Relaxed structures from a DFT study of interstitial H at the inversion domain boundary of the type IDB* on (10-10) in GaN (P63mc)

They can include metastable forms and reference structures, such as a clean host or a free molecule. Learned potentials proposed many of the starting structures, and made any amorphous part.

A guest at one site (Ga144HN144, charge +1), relaxed in r2SCAN:
289
Lattice="9.551 0 0 0 10.3685 0 0 0 33.1744" pbc="T T T"
N 0.001 2.919 0.872
N 3.178 3.184 0.877
N 6.376 3.184 0.877
H 0.002 3.928 0.865
Ga 3.189 5.137 0.868
Ga 6.365 5.137 0.868
Ga 0.001 5.845 0.874
N 0.001 8.282 0.873
N 3.209 8.382 0.861
N 6.345 8.382 0.861
Ga 0.001 10.298 0.873
Ga 3.205 10.33 0.864
Ga 6.348 10.33 0.864
N 1.6 0.538 1.801
N 7.954 0.538 1.801
N 4.777 0.606 1.799
Ga 1.646 2.48 1.829
Ga 7.908 2.48 1.828
Ga 4.777 2.557 1.802
N 1.628 5.83 1.816
N 4.777 5.773 1.793
N 7.925 5.83 1.816
Ga 4.777 7.725 1.802
Ga 1.669 7.816 1.844
Ga 7.884 7.816 1.844
N 1.594 3.187 3.626
N 4.777 3.193 3.634
N 7.959 3.187 3.626
Ga 4.777 5.145 3.645
N 4.777 8.374 3.633
Ga 4.777 10.332 3.645
Ga 1.592 5.141 3.652
Ga 7.961 5.141 3.652
N 1.598 8.385 3.667
N 7.956 8.385 3.667
Ga 1.597 10.333 3.671
Ga 7.957 10.333 3.671
N 0.001 0.605 4.559
N 3.19 0.605 4.559
N 6.364 0.605 4.559
Ga 0.001 2.551 4.558
Ga 3.191 2.553 4.564
Ga 6.363 2.553 4.564
N 0.001 5.78 4.55
N 3.184 5.781 4.553
N 6.37 5.781 4.553
Ga 0.001 7.729 4.569
Ga 3.195 7.73 4.574
Ga 6.358 7.73 4.574
N 0.001 3.206 6.385
N 3.185 3.207 6.39
N 6.369 3.207 6.39
Ga 0.001 5.15 6.418
Ga 3.186 5.15 6.416
Ga 6.368 5.15 6.416
N 0.001 8.389 6.392
N 3.188 8.391 6.396
N 6.366 8.391 6.396
Ga 0.001 10.335 6.42
Ga 3.187 10.336 6.419
Ga 6.366 10.336 6.419
N 1.594 0.596 7.285
N 4.777 0.598 7.288
N 7.96 0.596 7.285
Ga 1.593 2.577 7.286
Ga 4.777 2.578 7.289
Ga 7.961 2.577 7.286
N 1.593 5.781 7.283
N 4.777 5.781 7.285
N 7.961 5.781 7.283
Ga 1.594 7.762 7.29
Ga 4.777 7.762 7.295
Ga 7.96 7.762 7.29
Ga 1.593 0.663 9.241
Ga 4.777 0.664 9.243
Ga 7.96 0.663 9.241
N 1.593 2.644 9.222
N 4.777 2.645 9.224
N 7.961 2.644 9.222
Ga 1.593 5.847 9.241
Ga 4.777 5.846 9.242
Ga 7.961 5.847 9.241
N 1.593 7.828 9.225
N 4.777 7.827 9.228
N 7.96 7.828 9.225
N 0.001 0.031 10.117
N 3.185 0.031 10.118
N 6.369 0.031 10.118
Ga 0.001 3.272 10.111
Ga 3.184 3.272 10.112
Ga 6.369 3.272 10.112
N 0.001 5.216 10.117
N 3.184 5.215 10.118
N 6.369 5.215 10.118
Ga 0.001 8.456 10.112
Ga 3.185 8.456 10.114
Ga 6.369 8.456 10.114
Ga 0.001 0.683 11.965
Ga 3.185 0.683 11.966
Ga 6.369 0.683 11.966
N 0.001 2.632 11.95
N 3.185 2.632 11.951
N 6.369 2.632 11.951
Ga 0.001 5.867 11.965
Ga 3.185 5.867 11.966
Ga 6.369 5.867 11.966
N 0.001 7.816 11.951
N 3.185 7.816 11.952
N 6.369 7.816 11.952
N 1.593 0.038 12.869
N 4.777 0.038 12.869
N 7.961 0.038 12.869
Ga 1.593 3.268 12.872
Ga 4.777 3.268 12.871
Ga 7.961 3.268 12.872
N 1.593 5.222 12.869
N 4.777 5.222 12.869
N 7.961 5.222 12.869
Ga 1.593 8.453 12.872
Ga 4.777 8.453 12.872
Ga 7.961 8.453 12.872
Ga 1.593 0.677 14.712
Ga 4.777 0.677 14.712
Ga 7.961 0.677 14.712
N 1.593 2.63 14.707
N 4.777 2.63 14.706
N 7.961 2.63 14.707
Ga 1.593 5.862 14.712
Ga 4.777 5.862 14.712
Ga 7.961 5.862 14.712
N 1.593 7.814 14.707
N 4.777 7.814 14.707
N 7.961 7.814 14.707
N 0.001 0.037 15.624
N 3.185 0.037 15.624
N 6.369 0.037 15.624
Ga 0.001 3.269 15.626
Ga 3.185 3.269 15.626
Ga 6.369 3.269 15.626
N 0.001 5.221 15.625
N 3.185 5.221 15.624
N 6.369 5.221 15.624
Ga 0.001 8.453 15.626
Ga 3.185 8.453 15.626
Ga 6.369 8.453 15.626
Ga 0.001 0.677 17.463
Ga 3.185 0.677 17.463
Ga 6.369 0.677 17.463
N 0.001 2.629 17.462
N 3.185 2.629 17.462
N 6.369 2.629 17.462
Ga 0.001 5.861 17.463
Ga 3.185 5.861 17.463
Ga 6.369 5.861 17.463
N 0.001 7.814 17.462
N 3.185 7.814 17.462
N 6.369 7.814 17.462
N 1.593 0.038 18.38
N 4.777 0.038 18.38
N 7.961 0.038 18.38
Ga 1.593 3.27 18.377
Ga 4.777 3.27 18.377
Ga 7.961 3.27 18.377
N 1.593 5.222 18.38
N 4.777 5.222 18.38
N 7.961 5.222 18.38
Ga 1.593 8.454 18.377
Ga 4.777 8.454 18.377
Ga 7.961 8.454 18.377
Ga 1.593 0.676 20.217
Ga 4.777 0.676 20.217
Ga 7.961 0.676 20.217
N 1.593 2.63 20.218
N 4.777 2.63 20.218
N 7.961 2.63 20.218
Ga 1.593 5.86 20.217
Ga 4.777 5.861 20.217
Ga 7.961 5.86 20.217
N 1.593 7.814 20.217
N 4.777 7.814 20.217
N 7.961 7.814 20.217
N 0.001 0.04 21.136
N 3.185 0.04 21.135
N 6.369 0.04 21.135
Ga 0.001 3.275 21.124
Ga 3.185 3.275 21.123
Ga 6.369 3.275 21.123
N 0.001 5.224 21.136
N 3.185 5.224 21.136
N 6.369 5.224 21.136
Ga 0.001 8.459 21.123
Ga 3.185 8.459 21.122
Ga 6.369 8.459 21.122
Ga 0.001 0.68 22.977
Ga 3.185 0.68 22.976
Ga 6.369 0.68 22.976
N 0.001 2.624 22.97
N 3.185 2.624 22.969
N 6.369 2.624 22.969
Ga 0.001 5.864 22.978
Ga 3.185 5.864 22.977
Ga 6.369 5.864 22.977
N 0.001 7.808 22.968
N 3.185 7.808 22.968
N 6.369 7.808 22.968
Ga 1.593 3.255 23.848
Ga 4.777 3.255 23.847
Ga 7.96 3.255 23.848
Ga 1.593 8.44 23.846
Ga 4.777 8.44 23.844
Ga 7.961 8.44 23.846
N 1.593 0.052 23.863
N 4.777 0.052 23.861
N 7.961 0.052 23.863
N 1.593 5.236 23.864
N 4.777 5.236 23.864
N 7.961 5.236 23.864
N 1.593 3.188 25.802
N 4.777 3.189 25.801
N 7.96 3.188 25.802
Ga 1.593 5.169 25.802
Ga 4.777 5.169 25.801
Ga 7.961 5.169 25.802
N 1.593 8.373 25.8
N 4.777 8.373 25.796
N 7.96 8.373 25.8
Ga 1.593 10.354 25.8
Ga 4.777 10.354 25.798
Ga 7.96 10.354 25.8
N 0.001 0.613 26.696
N 3.186 0.615 26.694
N 6.368 0.615 26.694
Ga 0.001 2.558 26.67
Ga 3.186 2.559 26.671
Ga 6.368 2.559 26.671
N 0.001 5.798 26.699
N 3.185 5.798 26.698
N 6.369 5.798 26.698
Ga 0.001 7.743 26.668
Ga 3.187 7.742 26.666
Ga 6.367 7.742 26.666
N 0.001 3.194 28.53
N 3.188 3.195 28.531
N 6.366 3.195 28.531
Ga 0.001 5.142 28.527
Ga 3.187 5.143 28.527
Ga 6.366 5.143 28.527
N 0.001 8.376 28.53
N 3.189 8.379 28.523
N 6.365 8.379 28.523
Ga 0.001 10.328 28.525
Ga 3.187 10.328 28.522
Ga 6.366 10.328 28.522
N 1.595 0.605 29.443
N 4.777 0.601 29.449
N 7.959 0.605 29.443
Ga 1.596 2.558 29.428
Ga 4.777 2.555 29.439
Ga 7.957 2.558 29.428
Ga 1.601 7.735 29.418
Ga 4.777 7.74 29.433
Ga 7.953 7.735 29.418
N 1.594 5.781 29.453
N 4.777 5.786 29.453
N 7.96 5.781 29.453
N 1.587 3.184 31.291
N 4.777 3.192 31.291
N 7.966 3.184 31.291
Ga 1.601 5.137 31.28
Ga 4.777 5.142 31.279
Ga 7.952 5.137 31.28
N 1.618 8.382 31.267
N 4.777 8.373 31.285
N 7.935 8.382 31.267
Ga 1.614 10.328 31.265
Ga 4.777 10.328 31.276
Ga 7.94 10.329 31.265
Ga 0.001 2.478 32.139
Ga 0.001 7.814 32.11
N 0.001 0.537 32.199
N 3.188 0.601 32.207
N 6.366 0.601 32.207
Ga 3.187 2.551 32.202
Ga 6.367 2.551 32.202
N 0.001 5.829 32.169
N 3.182 5.777 32.212
N 6.371 5.777 32.212
Ga 3.193 7.73 32.197
Ga 6.361 7.73 32.197

A guest at one site (Ga144HN144, charge +1), relaxed in r2SCAN:
289
Lattice="9.551 0 0 0 10.3685 0 0 0 33.1744" pbc="T T T"
Ga 0 5.291 0.824
N 3.205 3.191 0.859
N 6.347 3.191 0.859
Ga 3.188 5.15 0.867
Ga 6.364 5.15 0.867
N 0 8.366 0.871
N 3.19 8.362 0.869
N 6.361 8.362 0.869
Ga 0 10.315 0.884
Ga 3.201 10.303 0.864
Ga 6.35 10.303 0.864
N 0 3.238 1.014
N 1.604 0.56 1.794
N 4.776 0.592 1.794
N 7.947 0.56 1.794
Ga 1.724 2.469 1.815
Ga 4.776 2.542 1.8
Ga 7.828 2.469 1.815
N 1.595 5.786 1.785
N 4.776 5.772 1.793
N 7.957 5.786 1.785
Ga 1.602 7.746 1.798
Ga 4.776 7.724 1.798
Ga 7.949 7.746 1.798
H 0 3.561 1.993
N 1.594 3.179 3.614
N 4.776 3.182 3.63
N 7.958 3.179 3.614
Ga 1.599 5.146 3.638
Ga 4.776 5.138 3.639
Ga 7.953 5.146 3.638
N 1.593 8.363 3.634
N 4.776 8.368 3.63
N 7.959 8.363 3.634
Ga 4.776 10.321 3.643
Ga 1.596 10.31 3.656
Ga 7.956 10.31 3.656
N 0 0.586 4.548
N 0 5.768 4.542
N 3.185 5.774 4.548
N 6.367 5.774 4.548
N 3.184 0.593 4.551
N 6.367 0.593 4.551
Ga 0 2.529 4.554
Ga 3.189 2.542 4.564
Ga 6.362 2.542 4.564
Ga 0 7.72 4.552
Ga 3.187 7.725 4.554
Ga 6.364 7.725 4.554
N 0 3.195 6.375
N 3.183 3.198 6.385
N 6.368 3.198 6.385
Ga 0 5.14 6.406
Ga 3.184 5.143 6.41
Ga 6.368 5.143 6.41
N 0 8.378 6.381
N 3.184 8.381 6.383
N 6.367 8.381 6.383
Ga 0 10.322 6.412
Ga 3.185 10.325 6.412
Ga 6.367 10.325 6.412
N 1.592 0.587 7.279
N 4.776 0.589 7.281
N 7.96 0.587 7.279
Ga 1.591 2.568 7.281
Ga 4.776 2.569 7.284
Ga 7.961 2.568 7.281
N 1.591 5.771 7.277
N 4.776 5.772 7.278
N 7.961 5.771 7.277
Ga 1.592 7.752 7.28
Ga 4.776 7.754 7.281
Ga 7.959 7.752 7.28
Ga 1.592 0.655 9.236
Ga 4.776 0.655 9.237
Ga 7.96 0.655 9.236
N 1.591 2.637 9.216
N 4.776 2.637 9.219
N 7.96 2.637 9.216
Ga 1.592 5.84 9.234
Ga 4.776 5.84 9.235
Ga 7.96 5.84 9.234
N 1.592 7.821 9.216
N 4.776 7.821 9.218
N 7.959 7.821 9.216
N 0 0.025 10.113
N 3.184 0.025 10.114
N 6.368 0.025 10.114
Ga 0 3.265 10.107
Ga 3.183 3.265 10.106
Ga 6.368 3.265 10.106
N 0 5.209 10.113
N 3.184 5.209 10.112
N 6.368 5.209 10.112
Ga 0 8.449 10.106
Ga 3.184 8.449 10.106
Ga 6.368 8.449 10.106
N 0 2.627 11.946
N 3.184 2.627 11.946
N 6.368 2.627 11.946
N 0 7.811 11.946
N 3.184 7.811 11.946
N 6.368 7.811 11.946
Ga 0 0.677 11.961
Ga 3.184 0.677 11.961
Ga 6.368 0.677 11.961
Ga 0 5.861 11.961
Ga 3.184 5.861 11.961
Ga 6.368 5.861 11.961
N 1.592 0.033 12.866
N 4.776 0.034 12.866
N 7.959 0.033 12.866
Ga 1.592 3.264 12.868
Ga 4.776 3.264 12.868
Ga 7.959 3.264 12.868
N 1.592 5.218 12.866
N 4.776 5.218 12.866
N 7.959 5.218 12.866
Ga 1.592 8.448 12.868
Ga 4.776 8.448 12.868
Ga 7.959 8.448 12.868
Ga 1.592 0.674 14.709
Ga 4.776 0.674 14.709
Ga 7.959 0.674 14.709
N 1.592 2.627 14.704
N 4.776 2.627 14.704
N 7.959 2.627 14.704
Ga 1.592 5.858 14.709
Ga 4.776 5.858 14.708
Ga 7.959 5.858 14.709
N 1.592 7.811 14.704
N 4.776 7.811 14.704
N 7.959 7.811 14.704
N 0 0.035 15.623
N 3.184 0.035 15.623
N 6.368 0.035 15.623
Ga 0 3.266 15.624
Ga 3.184 3.266 15.624
Ga 6.368 3.266 15.624
N 0 5.219 15.623
N 3.184 5.219 15.623
N 6.368 5.219 15.623
Ga 0 8.45 15.624
Ga 3.184 8.45 15.623
Ga 6.368 8.45 15.623
Ga 0 0.675 17.462
Ga 3.184 0.675 17.462
Ga 6.368 0.675 17.462
N 0 2.628 17.462
N 3.184 2.628 17.461
N 6.368 2.628 17.461
Ga 0 5.859 17.462
Ga 3.184 5.859 17.462
Ga 6.368 5.859 17.462
N 0 7.813 17.461
N 3.184 7.813 17.461
N 6.368 7.813 17.461
N 1.592 0.037 18.38
N 4.776 0.037 18.381
N 7.959 0.037 18.38
Ga 1.592 3.269 18.377
Ga 4.776 3.269 18.377
Ga 7.959 3.269 18.377
N 1.592 5.222 18.38
N 4.776 5.222 18.38
N 7.959 5.222 18.38
Ga 1.592 8.453 18.377
Ga 4.776 8.453 18.377
Ga 7.959 8.453 18.377
Ga 1.592 0.677 20.217
Ga 4.776 0.677 20.218
Ga 7.959 0.677 20.217
N 1.592 2.631 20.219
N 4.776 2.631 20.219
N 7.959 2.631 20.219
Ga 1.592 5.861 20.217
Ga 4.776 5.861 20.217
Ga 7.959 5.861 20.217
N 1.592 7.815 20.218
N 4.776 7.815 20.218
N 7.959 7.815 20.218
N 0 0.041 21.138
N 3.184 0.041 21.138
N 6.368 0.041 21.138
Ga 0 3.276 21.125
Ga 3.184 3.276 21.125
Ga 6.368 3.276 21.125
N 0 5.226 21.137
N 3.184 5.226 21.137
N 6.368 5.226 21.137
Ga 0 8.46 21.124
Ga 3.184 8.46 21.124
Ga 6.368 8.46 21.124
Ga 0 0.682 22.979
Ga 3.184 0.682 22.979
Ga 6.368 0.682 22.979
N 0 2.627 22.972
N 3.184 2.627 22.973
N 6.368 2.627 22.973
Ga 0 5.867 22.978
Ga 3.184 5.867 22.978
Ga 6.368 5.867 22.978
N 0 7.811 22.971
N 3.184 7.811 22.972
N 6.368 7.811 22.972
Ga 1.592 8.443 23.85
Ga 7.96 8.443 23.85
N 1.592 0.056 23.867
N 4.776 0.056 23.867
N 7.96 0.056 23.867
Ga 1.592 3.259 23.851
Ga 4.776 3.258 23.852
Ga 7.96 3.259 23.851
N 1.592 5.239 23.865
N 4.776 5.239 23.865
N 7.96 5.239 23.865
Ga 4.776 8.444 23.85
N 1.591 3.195 25.807
N 4.776 3.195 25.809
N 7.96 3.195 25.807
Ga 1.592 5.176 25.803
Ga 4.776 5.176 25.802
Ga 7.96 5.176 25.803
N 1.592 8.379 25.804
N 4.776 8.379 25.805
N 7.96 8.379 25.804
Ga 1.592 10.359 25.805
Ga 4.776 10.36 25.805
Ga 7.96 10.359 25.805
N 0 0.621 26.704
N 3.183 0.621 26.702
N 6.369 0.621 26.702
Ga 0 2.565 26.677
Ga 3.183 2.565 26.676
Ga 6.369 2.565 26.676
N 0 5.805 26.699
N 3.184 5.805 26.698
N 6.367 5.805 26.698
Ga 0 7.75 26.675
Ga 3.184 7.75 26.674
Ga 6.368 7.75 26.674
N 0 3.203 28.542
N 3.182 3.202 28.539
N 6.37 3.202 28.539
Ga 0 5.154 28.528
Ga 3.186 5.153 28.526
Ga 6.366 5.153 28.526
N 0 8.386 28.534
N 3.184 8.386 28.532
N 6.368 8.386 28.532
Ga 0 10.335 28.533
Ga 3.184 10.334 28.531
Ga 6.368 10.334 28.531
Ga 1.593 2.563 29.437
Ga 4.776 2.56 29.436
Ga 7.958 2.563 29.437
N 1.594 5.794 29.448
N 4.776 5.793 29.449
N 7.958 5.794 29.448
Ga 1.593 7.75 29.436
Ga 4.776 7.747 29.437
Ga 7.958 7.75 29.436
N 1.591 0.612 29.46
N 4.776 0.608 29.452
N 7.961 0.612 29.46
N 1.589 3.203 31.315
N 4.776 3.197 31.283
N 7.962 3.203 31.315
Ga 1.603 5.161 31.273
Ga 4.776 5.151 31.277
Ga 7.949 5.161 31.273
N 1.595 8.388 31.288
N 4.776 8.377 31.287
N 7.956 8.388 31.288
Ga 1.601 10.335 31.286
Ga 4.776 10.327 31.277
Ga 7.95 10.335 31.286
Ga 0 2.536 32.135
N 0 0.618 32.232
N 3.188 0.6 32.212
N 6.364 0.6 32.212
Ga 3.198 2.548 32.197
Ga 6.353 2.548 32.197
N 0 5.805 32.172
N 3.185 5.783 32.207
N 6.367 5.783 32.207
Ga 3.187 7.737 32.2
Ga 6.365 7.737 32.2
Ga 0 7.766 32.188

A guest at one site (Ga144HN144, charge +1), relaxed in r2SCAN:
289
Lattice="9.551 0 0 0 10.3685 0 0 0 33.1744" pbc="T T T"
H 0.949 3.52 0.272
N 0.12 3.239 0.817
N 3.18 3.184 0.882
N 6.394 3.197 0.86
Ga 3.183 5.151 0.881
Ga 6.356 5.157 0.87
Ga 9.516 5.284 0.901
N 0.002 8.368 0.874
N 3.189 8.369 0.873
N 6.366 8.381 0.871
Ga 0.013 10.318 0.87
Ga 3.201 10.315 0.87
Ga 6.369 10.329 0.864
N 1.603 0.57 1.806
N 4.786 0.604 1.792
N 7.981 0.614 1.782
Ga 7.912 2.532 1.821
Ga 4.79 2.553 1.797
N 1.59 5.791 1.804
N 4.772 5.781 1.796
N 7.93 5.802 1.811
Ga 4.778 7.738 1.8
Ga 1.603 7.751 1.805
Ga 7.949 7.763 1.804
Ga 1.683 2.482 1.907
N 4.792 3.195 3.629
N 7.991 3.201 3.611
Ga 4.782 5.152 3.645
N 1.6 8.371 3.641
N 4.783 8.38 3.632
N 7.966 8.387 3.635
Ga 4.787 10.333 3.641
Ga 7.974 10.336 3.648
N 1.612 3.198 3.668
Ga 1.6 5.158 3.653
Ga 7.963 5.162 3.655
Ga 1.604 10.315 3.665
N 6.381 0.608 4.547
N 0.012 0.604 4.555
N 3.198 0.603 4.554
Ga 0.015 2.548 4.571
Ga 3.214 2.551 4.58
Ga 6.38 2.555 4.554
N 0.005 5.787 4.555
N 3.193 5.786 4.556
N 6.373 5.789 4.556
Ga 0.006 7.738 4.559
Ga 3.196 7.735 4.56
Ga 6.373 7.741 4.557
N 0.008 3.21 6.39
N 3.199 3.21 6.397
N 6.383 3.21 6.379
Ga 0.007 5.155 6.417
Ga 3.193 5.155 6.416
Ga 6.375 5.156 6.415
N 0.007 8.392 6.388
N 3.193 8.392 6.388
N 6.375 8.394 6.386
Ga 0.009 10.335 6.418
Ga 3.196 10.335 6.416
Ga 6.378 10.338 6.41
N 1.602 0.599 7.282
N 4.788 0.6 7.281
N 7.968 0.6 7.283
Ga 1.603 2.58 7.288
Ga 4.792 2.58 7.288
Ga 7.969 2.58 7.288
N 1.6 5.783 7.283
N 4.785 5.783 7.285
N 7.967 5.784 7.284
Ga 1.6 7.764 7.285
Ga 4.785 7.765 7.286
Ga 7.966 7.765 7.285
Ga 1.599 0.665 9.239
Ga 4.783 0.664 9.239
Ga 7.966 0.664 9.239
N 1.598 2.646 9.222
N 4.785 2.646 9.222
N 7.965 2.646 9.222
Ga 1.598 5.85 9.24
Ga 4.782 5.85 9.24
Ga 7.965 5.85 9.24
N 1.598 7.83 9.221
N 4.782 7.831 9.222
N 7.965 7.831 9.222
N 0.007 0.033 10.115
N 3.191 0.033 10.115
N 6.374 0.033 10.116
Ga 0.006 3.274 10.111
Ga 3.191 3.274 10.11
Ga 6.375 3.274 10.112
N 0.006 5.218 10.116
N 3.19 5.217 10.116
N 6.374 5.218 10.117
Ga 0.006 8.457 10.11
Ga 3.19 8.458 10.11
Ga 6.373 8.458 10.111
N 0.004 2.633 11.949
N 3.188 2.633 11.949
N 0.004 7.817 11.949
N 3.188 7.817 11.949
N 6.371 7.817 11.95
Ga 0.005 0.684 11.964
Ga 3.188 0.684 11.964
Ga 6.372 0.684 11.965
N 6.372 2.633 11.95
Ga 0.004 5.868 11.964
Ga 3.188 5.868 11.964
Ga 6.372 5.868 11.965
N 1.596 0.039 12.867
N 4.78 0.039 12.868
N 7.964 0.039 12.868
Ga 1.596 3.269 12.87
Ga 4.78 3.269 12.871
Ga 7.964 3.269 12.871
N 1.596 5.223 12.868
N 4.78 5.223 12.868
N 7.964 5.223 12.868
Ga 1.596 8.453 12.871
Ga 4.779 8.453 12.871
Ga 7.963 8.453 12.871
Ga 1.594 0.677 14.711
Ga 4.778 0.677 14.711
Ga 7.962 0.677 14.711
N 1.594 2.63 14.705
N 4.777 2.63 14.706
N 7.961 2.63 14.706
Ga 1.594 5.862 14.711
Ga 4.778 5.862 14.711
Ga 7.961 5.862 14.711
N 1.594 7.814 14.706
N 4.777 7.814 14.706
N 7.961 7.814 14.706
N 0.002 0.037 15.624
N 3.186 0.037 15.624
N 6.369 0.037 15.624
Ga 0.002 3.268 15.625
Ga 3.185 3.268 15.625
Ga 6.369 3.268 15.625
N 0.002 5.221 15.624
N 3.186 5.221 15.624
N 6.369 5.221 15.624
Ga 0.002 8.453 15.625
Ga 3.185 8.453 15.625
Ga 6.369 8.453 15.625
Ga 0 0.675 17.463
Ga 3.184 0.675 17.463
Ga 6.367 0.675 17.463
N 0 2.628 17.462
N 3.183 2.628 17.462
N 6.367 2.628 17.462
Ga 0 5.86 17.463
Ga 3.184 5.86 17.463
Ga 6.367 5.86 17.463
N 0 7.813 17.462
N 3.183 7.813 17.462
N 6.367 7.813 17.462
N 1.592 0.036 18.38
N 4.775 0.036 18.38
N 7.959 0.036 18.38
Ga 1.591 3.268 18.377
Ga 4.775 3.268 18.377
Ga 7.959 3.268 18.377
N 1.592 5.221 18.38
N 4.775 5.221 18.38
N 7.959 5.221 18.38
Ga 1.591 8.452 18.377
Ga 4.775 8.452 18.377
Ga 7.959 8.452 18.377
Ga 1.589 0.674 20.217
Ga 4.773 0.674 20.217
Ga 7.957 0.674 20.217
N 1.589 2.628 20.217
N 4.773 2.628 20.218
N 7.957 2.628 20.218
Ga 1.589 5.858 20.217
Ga 4.773 5.858 20.217
Ga 7.957 5.858 20.217
N 1.589 7.812 20.218
N 4.773 7.812 20.218
N 7.957 7.812 20.218
N 3.181 0.037 21.136
N 6.365 0.037 21.137
N 9.549 0.037 21.137
Ga 3.18 3.272 21.123
Ga 6.364 3.272 21.123
Ga 9.548 3.272 21.124
N 3.181 5.222 21.136
N 6.365 5.222 21.137
N 9.548 5.222 21.137
Ga 3.181 8.456 21.123
Ga 6.365 8.456 21.124
Ga 9.548 8.456 21.124
Ga 3.179 0.676 22.978
Ga 6.363 0.676 22.978
Ga 9.547 0.676 22.978
N 3.178 2.62 22.968
N 6.362 2.62 22.969
N 9.546 2.62 22.97
Ga 3.179 5.861 22.978
Ga 6.363 5.861 22.978
Ga 9.546 5.86 22.978
N 3.179 7.805 22.969
N 6.363 7.805 22.969
N 9.546 7.805 22.97
Ga 1.587 3.252 23.848
Ga 4.769 3.252 23.846
Ga 7.954 3.252 23.848
Ga 1.587 8.435 23.848
Ga 4.77 8.435 23.848
Ga 7.954 8.436 23.849
N 1.587 0.048 23.865
N 4.771 0.048 23.864
N 7.955 0.048 23.865
N 1.587 5.233 23.865
N 4.771 5.233 23.864
N 7.954 5.233 23.865
N 1.584 3.184 25.802
N 4.765 3.184 25.799
N 7.951 3.184 25.803
Ga 1.584 5.165 25.803
Ga 4.767 5.166 25.802
Ga 7.951 5.165 25.803
N 1.585 8.368 25.803
N 4.768 8.368 25.802
N 7.952 8.368 25.803
Ga 1.585 10.348 25.802
Ga 4.767 10.348 25.801
Ga 7.952 10.348 25.802
N 3.176 0.609 26.699
N 6.359 0.609 26.697
N 9.544 0.609 26.699
Ga 3.175 2.553 26.671
Ga 6.355 2.553 26.665
Ga 9.543 2.552 26.669
N 3.176 5.793 26.7
N 6.359 5.793 26.698
N 9.543 5.793 26.699
Ga 3.176 7.738 26.673
Ga 6.359 7.738 26.672
Ga 9.544 7.738 26.673
N 3.174 3.19 28.532
N 6.347 3.19 28.523
N 9.541 3.187 28.532
Ga 3.175 5.14 28.529
Ga 6.354 5.14 28.528
Ga 9.54 5.137 28.527
N 3.175 8.372 28.532
N 6.358 8.371 28.531
N 9.543 8.371 28.532
Ga 3.176 10.321 28.527
Ga 6.355 10.319 28.525
Ga 9.543 10.32 28.527
N 7.949 0.595 29.448
Ga 1.587 2.55 29.427
Ga 4.762 2.548 29.437
Ga 7.935 2.547 29.407
Ga 1.584 7.732 29.436
Ga 4.767 7.734 29.44
Ga 7.949 7.731 29.432
N 1.584 0.597 29.452
N 4.767 0.595 29.452
N 1.58 5.777 29.453
N 4.765 5.78 29.454
N 7.949 5.777 29.45
N 1.566 3.18 31.301
N 4.756 3.186 31.292
N 7.922 3.189 31.264
Ga 1.579 5.147 31.28
Ga 4.762 5.141 31.283
Ga 7.944 5.149 31.28
N 1.589 8.363 31.288
N 4.767 8.367 31.291
N 7.947 8.36 31.285
Ga 1.598 10.308 31.273
Ga 4.766 10.318 31.28
Ga 7.933 10.3 31.268
Ga 9.484 2.463 32.06
N 3.176 0.588 32.212
N 6.36 0.594 32.205
N 9.538 0.56 32.198
Ga 3.176 2.534 32.204
Ga 6.345 2.542 32.19
N 3.169 5.77 32.215
N 6.356 5.777 32.21
N 9.536 5.784 32.214
Ga 3.179 7.727 32.206
Ga 6.357 7.732 32.204
Ga 9.544 7.745 32.195
